Relaxed structures from a DFT study of Mo((CH3)3CN)2(N(CH3)2)2 adsorbed on Mo(110) precovered with 4.6 O per nm²

They can include metastable forms and reference structures, such as a clean host or a free molecule. Learned potentials proposed many of the starting structures, and made any amorphous part.

A slab (C12H30Mo101N4O8), relaxed in rev-vdW-DF2 with the first 50 atoms held:
155
Lattice="13.6343 0 0 -4.5448 12.8545 0 0 0 25" pbc="T T F"
Mo 0 0 6
Mo 2.727 0 6
Mo 5.454 0 6
Mo 8.181 0 6
Mo 10.907 0 6
Mo -0.909 2.571 6
Mo 1.818 2.571 6
Mo 4.545 2.571 6
Mo 7.272 2.571 6
Mo 9.998 2.571 6
Mo -1.818 5.142 6
Mo 0.909 5.142 6
Mo 3.636 5.142 6
Mo 6.363 5.142 6
Mo 9.089 5.142 6
Mo -2.727 7.713 6
Mo 0 7.713 6
Mo 2.727 7.713 6
Mo 5.454 7.713 6
Mo 8.181 7.713 6
Mo -3.636 10.284 6
Mo -0.909 10.284 6
Mo 1.818 10.284 6
Mo 4.545 10.284 6
Mo 7.272 10.284 6
Mo 0.909 1.286 8.226
Mo 3.636 1.286 8.226
Mo 6.363 1.286 8.226
Mo 9.089 1.286 8.226
Mo 11.816 1.286 8.226
Mo 0 3.856 8.226
Mo 2.727 3.856 8.226
Mo 5.454 3.856 8.226
Mo 8.181 3.856 8.226
Mo 10.907 3.856 8.226
Mo -0.909 6.427 8.226
Mo 1.818 6.427 8.226
Mo 4.545 6.427 8.226
Mo 7.272 6.427 8.226
Mo 9.999 6.427 8.226
Mo -1.818 8.998 8.226
Mo 0.909 8.998 8.226
Mo 3.636 8.998 8.226
Mo 6.363 8.998 8.226
Mo 9.089 8.998 8.226
Mo -2.727 11.569 8.226
Mo 0 11.569 8.226
Mo 2.727 11.569 8.226
Mo 5.454 11.569 8.226
Mo 8.181 11.569 8.226
Mo 8.175 0.01 10.448
Mo 10.022 2.586 10.394
Mo 3.651 5.13 10.433
Mo 9.096 5.143 10.43
Mo 8.166 7.738 10.448
Mo -0.902 10.278 10.431
Mo 1.807 10.268 10.408
Mo 7.201 10.33 10.442
Mo 2.715 0.002 10.473
Mo 10.885 0.026 10.477
Mo -0.88 2.566 10.479
Mo 1.836 2.564 10.456
Mo 4.583 2.558 10.482
Mo 7.304 2.561 10.482
Mo 0.902 5.128 10.459
Mo 6.374 5.145 10.472
Mo -1.819 5.156 10.473
Mo -2.729 7.717 10.491
Mo -0.014 7.71 10.473
Mo 2.723 7.694 10.474
Mo 5.451 7.73 10.493
Mo 4.508 10.303 10.454
Mo 9.968 10.302 10.457
Mo 0.926 12.828 10.459
Mo 9.076 12.85 10.465
Mo 3.749 1.26 12.59
Mo 11.778 1.323 12.553
Mo 0.036 3.825 12.595
Mo 2.766 3.84 12.649
Mo 8.276 3.869 12.556
Mo 10.944 3.974 12.575
Mo 1.852 6.375 12.643
Mo 9.942 6.527 12.636
Mo 0.796 8.982 12.579
Mo 3.521 9.014 12.615
Mo 8.952 9.07 12.575
Mo -2.691 11.559 12.592
Mo -0.047 11.582 12.582
Mo 9.146 1.368 12.687
Mo 5.446 3.901 12.652
Mo 4.524 6.405 12.669
Mo 7.297 6.412 12.662
Mo -1.917 9.041 12.674
Mo 6.313 8.991 12.678
Mo 2.667 11.486 12.683
Mo 8.15 11.556 12.681
Mo 0.968 1.292 12.761
Mo -0.788 6.403 12.782
Mo 6.403 1.247 12.967
Mo 5.393 11.543 12.951
O 6.941 4.743 13.798
O 5.927 7.343 13.836
O 3.145 7.377 13.825
O 10.26 8.125 13.827
O -4.042 12.491 13.826
O 1.42 2.92 13.875
O -1.295 4.771 13.865
O -0.544 8.107 13.86
H 11.391 0.735 14.703
H 0.408 12.106 14.73
Mo 8.186 0.002 14.76
N 2.294 11.134 14.841
N 6.473 1.231 14.919
N 9.523 1.731 14.852
H 11.483 2.561 14.895
N 5.284 11.636 14.937
H 0.344 10.292 14.967
H 3.779 1.632 15.083
H 3.786 9.66 15.128
C 10.942 1.634 15.182
H 8.015 3.166 15.203
H 9.683 3.819 15.242
C 0.886 11.228 15.216
H 2.106 9.061 15.306
H 7.935 10.864 15.252
H 5.163 3.672 15.375
C 9.041 2.953 15.506
H 6.092 9.091 15.47
C 2.784 9.914 15.492
C 4.211 1.287 16.045
H 7.772 12.495 15.962
C 5.703 1.685 16.113
C 7.503 11.443 16.089
H 4.019 0.217 16.157
C 5.675 3.223 16.242
C 5.989 11.174 16.169
H 11.122 1.513 16.269
H 6.663 3.682 16.33
H 0.748 11.371 16.307
C 5.877 9.648 16.394
H 9.077 2.851 16.611
H 2.836 10.05 16.591
H 3.655 1.81 16.838
H 4.897 9.336 16.768
H 7.991 11.084 17.009
H 5.097 3.491 17.14
H 6.625 9.342 17.141
H 10.042 0.129 17.318
H 1.851 12.846 17.324
C 6.358 1.091 17.372
C 5.371 11.893 17.381
H 7.386 1.471 17.486
H 4.293 11.669 17.452
H 5.797 1.368 18.278
H 5.839 11.554 18.319

A slab (C12H30Mo101N4O8), relaxed in rev-vdW-DF2 with the first 50 atoms held:
155
Lattice="13.6343 0 0 -4.5448 12.8545 0 0 0 25" pbc="T T F"
Mo 0 0 6
Mo 2.727 0 6
Mo 5.454 0 6
Mo 8.181 0 6
Mo 10.907 0 6
Mo -0.909 2.571 6
Mo 1.818 2.571 6
Mo 4.545 2.571 6
Mo 7.272 2.571 6
Mo 9.998 2.571 6
Mo -1.818 5.142 6
Mo 0.909 5.142 6
Mo 3.636 5.142 6
Mo 6.363 5.142 6
Mo 9.089 5.142 6
Mo -2.727 7.713 6
Mo 0 7.713 6
Mo 2.727 7.713 6
Mo 5.454 7.713 6
Mo 8.181 7.713 6
Mo -3.636 10.284 6
Mo -0.909 10.284 6
Mo 1.818 10.284 6
Mo 4.545 10.284 6
Mo 7.272 10.284 6
Mo 0.909 1.286 8.226
Mo 3.636 1.286 8.226
Mo 6.363 1.286 8.226
Mo 9.089 1.286 8.226
Mo 11.816 1.286 8.226
Mo 0 3.856 8.226
Mo 2.727 3.856 8.226
Mo 5.454 3.856 8.226
Mo 8.181 3.856 8.226
Mo 10.907 3.856 8.226
Mo -0.909 6.427 8.226
Mo 1.818 6.427 8.226
Mo 4.545 6.427 8.226
Mo 7.272 6.427 8.226
Mo 9.999 6.427 8.226
Mo -1.818 8.998 8.226
Mo 0.909 8.998 8.226
Mo 3.636 8.998 8.226
Mo 6.363 8.998 8.226
Mo 9.089 8.998 8.226
Mo -2.727 11.569 8.226
Mo 0 11.569 8.226
Mo 2.727 11.569 8.226
Mo 5.454 11.569 8.226
Mo 8.181 11.569 8.226
Mo 10.863 0.037 10.439
Mo 4.587 2.546 10.447
Mo 10.029 2.573 10.412
Mo 2.72 7.713 10.434
Mo 8.151 7.735 10.413
Mo 1.819 10.254 10.4
Mo 9.955 10.3 10.438
Mo -1.785 12.847 10.435
Mo 8.18 0.004 10.452
Mo -0.906 2.568 10.473
Mo 1.83 2.575 10.476
Mo 7.309 2.562 10.48
Mo -1.803 5.133 10.466
Mo 3.631 5.139 10.461
Mo 6.356 5.142 10.471
Mo 0.907 5.157 10.48
Mo 9.091 5.152 10.461
Mo 0.002 7.704 10.47
Mo 5.449 7.726 10.479
Mo 10.893 7.713 10.476
Mo -0.935 10.293 10.469
Mo 4.511 10.298 10.477
Mo 7.219 10.324 10.475
Mo 0.938 12.827 10.475
Mo 9.084 12.847 10.479
Mo 0.961 1.248 12.556
Mo 3.654 1.295 12.647
Mo 11.857 1.369 12.645
Mo 2.842 3.779 12.61
Mo 5.444 3.861 12.65
Mo 8.193 3.856 12.568
Mo 10.916 3.973 12.58
Mo 4.468 6.497 12.628
Mo 9.9 6.54 12.591
Mo 0.863 8.892 12.562
Mo -1.852 9.044 12.564
Mo 3.506 8.985 12.59
Mo 9.039 9.024 12.626
Mo 0.013 11.557 12.561
Mo 8.082 11.6 12.578
Mo 9.17 1.378 12.691
Mo 0.034 3.873 12.721
Mo 1.857 6.322 12.68
Mo -0.939 6.42 12.712
Mo 7.295 6.448 12.679
Mo 6.326 8.999 12.659
Mo 2.672 11.494 12.679
Mo -2.773 11.551 12.786
Mo 5.432 11.618 12.946
Mo 6.407 1.24 12.967
O -0.254 2.182 13.838
O 6.863 4.804 13.789
O 11.185 5.567 13.839
O 5.851 7.379 13.827
O -0.593 8.109 13.829
O 9.421 10.634 13.841
O -1.341 12.489 13.814
O 1.532 4.718 13.876
H 4.067 9.61 14.8
N 2.468 10.996 14.837
Mo 3.661 12.835 14.76
N 6.465 1.167 14.923
N 9.412 1.792 14.854
H 2.398 8.87 14.893
N 5.356 11.688 14.932
H 11.326 0.884 14.968
H 7.831 3.176 15.021
H 9.479 3.909 15.062
H 0.556 10.094 15.111
H 0.572 11.893 15.062
H 11.318 2.682 15.158
H 6.999 9.468 15.194
C 3.05 9.713 15.223
H 3.734 1.513 15.448
C 10.775 1.743 15.38
C 8.855 3.042 15.371
H 5.088 3.538 15.381
C 1.116 11.007 15.401
H 8.014 11.871 15.364
H 5.439 9.064 15.965
C 6.339 9.678 16.056
C 6.074 11.192 16.143
C 5.79 1.631 16.176
H 4.23 0.046 16.327
C 4.334 1.133 16.29
C 5.655 3.168 16.252
H 6.603 3.709 16.301
H 3.148 9.596 16.321
C 7.473 11.832 16.321
H 10.772 1.639 16.484
H 8.85 3.054 16.48
H 1.142 11.019 16.51
H 7.432 12.837 16.751
H 6.879 9.346 16.957
H 8.069 11.206 17.002
H 3.897 1.543 17.213
H 5.075 3.426 17.151
H 6.643 0.011 17.374
C 6.603 1.113 17.374
H 7.632 1.503 17.355
H 4.249 11.02 17.355
C 5.227 11.523 17.383
H 5.059 12.611 17.454
H 6.147 1.427 18.326
H 5.741 11.209 18.304

A slab (C12H30Mo101N4O8), relaxed in rev-vdW-DF2 with the first 50 atoms held:
155
Lattice="13.6343 0 0 -4.5448 12.8545 0 0 0 25" pbc="T T F"
Mo 0 0 6
Mo 2.727 0 6
Mo 5.454 0 6
Mo 8.181 0 6
Mo 10.907 0 6
Mo -0.909 2.571 6
Mo 1.818 2.571 6
Mo 4.545 2.571 6
Mo 7.272 2.571 6
Mo 9.998 2.571 6
Mo -1.818 5.142 6
Mo 0.909 5.142 6
Mo 3.636 5.142 6
Mo 6.363 5.142 6
Mo 9.089 5.142 6
Mo -2.727 7.713 6
Mo 0 7.713 6
Mo 2.727 7.713 6
Mo 5.454 7.713 6
Mo 8.181 7.713 6
Mo -3.636 10.284 6
Mo -0.909 10.284 6
Mo 1.818 10.284 6
Mo 4.545 10.284 6
Mo 7.272 10.284 6
Mo 0.909 1.286 8.226
Mo 3.636 1.286 8.226
Mo 6.363 1.286 8.226
Mo 9.089 1.286 8.226
Mo 11.816 1.286 8.226
Mo 0 3.856 8.226
Mo 2.727 3.856 8.226
Mo 5.454 3.856 8.226
Mo 8.181 3.856 8.226
Mo 10.907 3.856 8.226
Mo -0.909 6.427 8.226
Mo 1.818 6.427 8.226
Mo 4.545 6.427 8.226
Mo 7.272 6.427 8.226
Mo 9.999 6.427 8.226
Mo -1.818 8.998 8.226
Mo 0.909 8.998 8.226
Mo 3.636 8.998 8.226
Mo 6.363 8.998 8.226
Mo 9.089 8.998 8.226
Mo -2.727 11.569 8.226
Mo 0 11.569 8.226
Mo 2.727 11.569 8.226
Mo 5.454 11.569 8.226
Mo 8.181 11.569 8.226
Mo 5.402 0.028 10.446
Mo 10.891 0.011 10.43
Mo 13.625 0.01 10.438
Mo 4.539 2.57 10.442
Mo 3.679 5.107 10.428
Mo 9.105 5.137 10.432
Mo 6.366 5.158 10.432
Mo 8.187 7.709 10.429
Mo -0.903 10.281 10.446
Mo 1.802 10.309 10.439
Mo -1.816 12.834 10.393
Mo 8.124 0.033 10.483
Mo 1.849 2.541 10.483
Mo -0.906 2.574 10.485
Mo 7.25 2.61 10.472
Mo 9.979 2.563 10.454
Mo -1.798 5.135 10.478
Mo 0.956 5.118 10.49
Mo -2.71 7.7 10.487
Mo 0.013 7.724 10.47
Mo 2.733 7.697 10.46
Mo 5.44 7.72 10.462
Mo -3.631 10.287 10.468
Mo 4.534 10.288 10.505
Mo 7.271 10.299 10.49
Mo 7.377 6.448 12.468
Mo 0.921 1.206 12.565
Mo 9.108 1.309 12.592
Mo 11.788 1.286 12.649
Mo 8.256 3.872 12.627
Mo 10.851 3.962 12.618
Mo 1.915 6.37 12.592
Mo 0.886 8.945 12.64
Mo 9.047 8.981 12.648
Mo -2.799 11.518 12.565
Mo -0.04 11.495 12.58
Mo 2.611 11.609 12.592
Mo 3.58 1.207 12.679
Mo 0.048 3.793 12.691
Mo 5.503 3.912 12.656
Mo -0.854 6.366 12.742
Mo 4.556 6.502 12.663
Mo 10.002 6.519 12.658
Mo -1.829 8.964 12.653
Mo 6.455 8.95 12.709
Mo 3.574 9.082 12.663
Mo 5.37 11.638 12.68
Mo 8.069 11.585 12.675
Mo 6.315 1.283 12.94
Mo 2.831 3.88 13.013
O -0.422 2.118 13.808
O 0.62 7.325 13.841
O 4.954 8.124 13.825
O 9.519 10.555 13.818
O 3.921 10.733 13.835
O -1.342 4.702 13.855
O -2.244 7.42 13.877
O 6.696 10.661 13.863
H 7.964 4.971 14.621
N 3.345 0.748 14.839
Mo 4.61 2.523 14.761
H 7.76 3.142 14.773
N 5.964 4.252 14.798
H 0.334 12.126 14.813
N 6.287 1.325 14.915
H -1.374 11.482 14.866
H 8.916 0.58 15.041
N 2.971 3.773 14.977
H 4.531 5.792 15.036
H 1.514 1.757 15.136
C 7.38 4.126 15.1
H 6.247 6.343 15.066
H -3.162 12.819 15.115
C -0.687 12.29 15.213
C 2.005 0.829 15.43
C 5.549 5.534 15.364
H 2.146 6.31 15.426
H 0.312 4.47 15.522
H 2.507 11.622 15.459
H 8.854 2.145 15.92
C 8.558 1.091 15.96
C 7.04 0.865 16.117
H 7.616 4.231 16.178
C 2.365 4.286 16.242
H 0.636 2.891 16.272
C 0.861 3.961 16.325
H -0.624 12.166 16.313
C 2.451 5.825 16.365
C 2.323 12.206 16.372
H 2.052 0.788 16.538
H 5.549 5.507 16.473
H 3.448 6.182 16.643
H 9.096 0.629 16.802
H 1.331 11.964 16.766
H 1.753 6.161 17.146
H 3.062 11.881 17.119
H 6.654 2.701 17.268
H 0.471 4.337 17.283
C 6.507 1.614 17.35
H 2.99 2.547 17.422
C 3.11 3.642 17.423
H 4.186 3.882 17.387
H 5.429 1.414 17.477
H 7.015 1.272 18.265
H 2.721 4.018 18.382

A slab (C12H30Mo101N4O8), relaxed in rev-vdW-DF2 with the first 50 atoms held:
155
Lattice="13.6343 0 0 -4.5448 12.8545 0 0 0 25" pbc="T T F"
Mo 0 0 6
Mo 2.727 0 6
Mo 5.454 0 6
Mo 8.181 0 6
Mo 10.907 0 6
Mo -0.909 2.571 6
Mo 1.818 2.571 6
Mo 4.545 2.571 6
Mo 7.272 2.571 6
Mo 9.998 2.571 6
Mo -1.818 5.142 6
Mo 0.909 5.142 6
Mo 3.636 5.142 6
Mo 6.363 5.142 6
Mo 9.089 5.142 6
Mo -2.727 7.713 6
Mo 0 7.713 6
Mo 2.727 7.713 6
Mo 5.454 7.713 6
Mo 8.181 7.713 6
Mo -3.636 10.284 6
Mo -0.909 10.284 6
Mo 1.818 10.284 6
Mo 4.545 10.284 6
Mo 7.272 10.284 6
Mo 0.909 1.286 8.226
Mo 3.636 1.286 8.226
Mo 6.363 1.286 8.226
Mo 9.089 1.286 8.226
Mo 11.816 1.286 8.226
Mo 0 3.856 8.226
Mo 2.727 3.856 8.226
Mo 5.454 3.856 8.226
Mo 8.181 3.856 8.226
Mo 10.907 3.856 8.226
Mo -0.909 6.427 8.226
Mo 1.818 6.427 8.226
Mo 4.545 6.427 8.226
Mo 7.272 6.427 8.226
Mo 9.999 6.427 8.226
Mo -1.818 8.998 8.226
Mo 0.909 8.998 8.226
Mo 3.636 8.998 8.226
Mo 6.363 8.998 8.226
Mo 9.089 8.998 8.226
Mo -2.727 11.569 8.226
Mo 0 11.569 8.226
Mo 2.727 11.569 8.226
Mo 5.454 11.569 8.226
Mo 8.181 11.569 8.226
Mo 8.173 0.007 10.448
Mo 10.855 0.044 10.437
Mo 10.023 2.588 10.43
Mo 3.637 5.126 10.446
Mo 9.062 5.168 10.434
Mo 2.711 7.71 10.44
Mo 8.152 7.722 10.433
Mo -0.94 10.304 10.447
Mo 1.799 10.264 10.396
Mo -1.79 12.851 10.441
Mo 13.626 0.002 10.482
Mo 4.587 2.542 10.456
Mo -0.901 2.577 10.467
Mo 1.832 2.581 10.471
Mo 7.301 2.569 10.48
Mo 6.344 5.139 10.474
Mo -1.821 5.158 10.459
Mo 0.902 5.16 10.479
Mo -0.022 7.723 10.485
Mo 5.441 7.722 10.476
Mo 10.869 7.716 10.482
Mo 4.503 10.302 10.474
Mo 7.22 10.323 10.47
Mo 9.965 10.302 10.459
Mo 0.934 12.836 10.473
Mo 10.876 3.982 12.483
Mo 0.948 1.296 12.556
Mo 3.626 1.285 12.644
Mo 2.813 3.808 12.602
Mo 8.207 3.898 12.569
Mo 4.473 6.489 12.626
Mo 0.828 8.931 12.575
Mo -1.897 9.048 12.612
Mo 3.552 9.024 12.569
Mo 8.941 9.071 12.641
Mo -0.029 11.507 12.551
Mo 8.062 11.64 12.572
Mo 11.836 1.35 12.67
Mo 9.128 1.359 12.692
Mo -0.021 3.924 12.723
Mo 5.437 3.874 12.654
Mo -0.969 6.446 12.693
Mo 1.84 6.36 12.675
Mo 7.297 6.472 12.684
Mo 9.951 6.517 12.668
Mo 6.33 9.009 12.671
Mo 2.649 11.491 12.685
Mo -2.798 11.57 12.802
Mo 6.393 1.241 12.973
Mo 5.408 11.635 12.967
O -0.295 2.207 13.826
O 6.872 4.822 13.791
O 0.501 7.351 13.84
O 5.826 7.397 13.833
O -2.337 7.515 13.848
O -1.337 12.47 13.816
O 1.501 4.698 13.863
O 9.37 10.658 13.85
H 4.014 9.573 14.745
N 2.437 10.99 14.845
Mo 3.63 12.826 14.77
H 11.3 0.872 14.933
N 6.432 1.176 14.925
N 9.385 1.784 14.851
H 2.334 8.865 14.945
N 5.325 11.686 14.948
H 9.449 3.9 15.029
H 11.294 2.682 15.072
H 7.807 3.164 15.057
H 0.558 11.905 15.133
C 3.015 9.699 15.216
H 0.523 10.112 15.176
C 10.76 1.747 15.335
H 6.964 9.466 15.25
H 3.703 1.54 15.432
C 8.84 3.034 15.376
H 5.067 3.559 15.355
H 7.982 11.851 15.41
C 1.104 11.016 15.456
H 5.387 9.074 15.988
C 6.288 9.683 16.098
C 5.756 1.656 16.171
C 5.626 3.193 16.233
C 6.028 11.198 16.17
H 4.186 0.08 16.328
C 4.296 1.166 16.281
H 6.575 3.733 16.286
H 3.182 9.603 16.307
H 10.796 1.671 16.441
C 7.425 11.836 16.358
H 8.877 3.058 16.485
H 1.17 11.02 16.563
H 7.38 12.851 16.765
H 6.806 9.354 17.012
H 5.039 3.462 17.124
H 8.004 11.224 17.065
H 3.856 1.587 17.198
H 6.596 0.045 17.391
C 6.56 1.147 17.378
H 7.591 1.533 17.359
H 4.185 11.051 17.361
C 5.166 11.546 17.396
H 5.007 12.636 17.455
H 6.101 1.474 18.324
H 5.666 11.236 18.327

A slab (C12H30Mo101N4O8), relaxed in rev-vdW-DF2 with the first 50 atoms held:
155
Lattice="13.6343 0 0 -4.5448 12.8545 0 0 0 25" pbc="T T F"
Mo 0 0 6
Mo 2.727 0 6
Mo 5.454 0 6
Mo 8.181 0 6
Mo 10.907 0 6
Mo -0.909 2.571 6
Mo 1.818 2.571 6
Mo 4.545 2.571 6
Mo 7.272 2.571 6
Mo 9.998 2.571 6
Mo -1.818 5.142 6
Mo 0.909 5.142 6
Mo 3.636 5.142 6
Mo 6.363 5.142 6
Mo 9.089 5.142 6
Mo -2.727 7.713 6
Mo 0 7.713 6
Mo 2.727 7.713 6
Mo 5.454 7.713 6
Mo 8.181 7.713 6
Mo -3.636 10.284 6
Mo -0.909 10.284 6
Mo 1.818 10.284 6
Mo 4.545 10.284 6
Mo 7.272 10.284 6
Mo 0.909 1.286 8.226
Mo 3.636 1.286 8.226
Mo 6.363 1.286 8.226
Mo 9.089 1.286 8.226
Mo 11.816 1.286 8.226
Mo 0 3.856 8.226
Mo 2.727 3.856 8.226
Mo 5.454 3.856 8.226
Mo 8.181 3.856 8.226
Mo 10.907 3.856 8.226
Mo -0.909 6.427 8.226
Mo 1.818 6.427 8.226
Mo 4.545 6.427 8.226
Mo 7.272 6.427 8.226
Mo 9.999 6.427 8.226
Mo -1.818 8.998 8.226
Mo 0.909 8.998 8.226
Mo 3.636 8.998 8.226
Mo 6.363 8.998 8.226
Mo 9.089 8.998 8.226
Mo -2.727 11.569 8.226
Mo 0 11.569 8.226
Mo 2.727 11.569 8.226
Mo 5.454 11.569 8.226
Mo 8.181 11.569 8.226
Mo 10.018 2.588 10.394
Mo 3.689 5.107 10.42
Mo 9.097 5.145 10.443
Mo 8.18 7.731 10.447
Mo -0.907 10.272 10.436
Mo 1.792 10.265 10.396
Mo 3.643 12.849 10.445
Mo 10.895 0.022 10.477
Mo 4.597 2.539 10.464
Mo -0.882 2.565 10.453
Mo 1.86 2.553 10.465
Mo 7.307 2.558 10.473
Mo 0.931 5.14 10.473
Mo 6.378 5.135 10.475
Mo 11.811 5.147 10.461
Mo -2.719 7.702 10.495
Mo -0.011 7.693 10.478
Mo 2.739 7.688 10.458
Mo 5.467 7.714 10.478
Mo 4.514 10.29 10.479
Mo 7.236 10.31 10.461
Mo 9.999 10.273 10.457
Mo -4.535 12.838 10.47
Mo -1.809 12.846 10.483
Mo 0.936 12.828 10.469
Mo 11.827 1.33 12.566
Mo 2.811 3.79 12.637
Mo 8.252 3.822 12.553
Mo 0.062 3.86 12.579
Mo 10.975 3.907 12.568
Mo 1.953 6.358 12.575
Mo 7.343 6.36 12.627
Mo 0.868 8.901 12.569
Mo 3.627 9.008 12.566
Mo 9.009 9.048 12.61
Mo 0.049 11.43 12.571
Mo -2.629 11.518 12.646
Mo 8.218 11.571 12.641
Mo 3.738 1.21 12.657
Mo 0.941 1.281 12.722
Mo 9.157 1.349 12.687
Mo 5.445 3.818 12.693
Mo 4.532 6.403 12.684
Mo 9.946 6.474 12.677
Mo -1.906 9.012 12.662
Mo 6.395 8.995 12.655
Mo 2.686 11.489 12.684
Mo -0.807 6.289 12.833
Mo 6.407 1.249 12.952
Mo 5.407 11.609 12.989
O 2.354 0.246 13.836
O 13.105 0.371 13.812
O 1.366 2.979 13.838
O 5.968 5.46 13.829
O 0.613 7.298 13.831
O 4.946 8.068 13.785
O 11.308 5.485 13.855
O 10.357 8.143 13.854
H 7.835 3.292 14.735
Mo 8.153 0.029 14.768
N 9.382 1.84 14.844
N 2.328 11.109 14.841
H 0.445 12.096 14.841
N 6.473 1.207 14.937
N 5.336 11.665 14.941
H 9.527 3.962 14.954
H 0.373 10.277 14.954
H 2.184 8.999 15.097
H 3.853 9.671 15.077
H 11.24 0.888 15.15
H 11.314 2.68 15.166
C 8.827 3.141 15.213
H 4.993 3.54 15.307
C 0.93 11.192 15.258
H 3.764 1.391 15.429
H 6.673 9.261 15.403
C 2.826 9.851 15.402
H 8.05 11.273 15.441
C 10.713 1.793 15.457
H 6.573 3.808 16.087
C 5.801 1.714 16.17
C 5.639 3.246 16.153
C 6.001 11.182 16.191
C 4.358 1.191 16.332
H 8.652 3.229 16.304
H 5.127 9.129 16.275
C 6.092 9.643 16.259
C 7.47 11.641 16.302
H 0.832 11.251 16.36
H 7.603 12.724 16.369
H 2.809 9.869 16.511
H 4.298 0.124 16.561
H 10.643 1.808 16.564
H 5.123 3.566 17.071
H 3.878 1.732 17.161
H 6.636 9.363 17.173
H 7.907 11.194 17.208
H 7.655 1.677 17.348
H 6.698 0.167 17.423
C 6.633 1.268 17.384
H 4.166 11.342 17.377
C 5.204 11.711 17.395
H 5.186 12.812 17.403
H 6.171 1.604 18.326
H 5.657 11.38 18.342
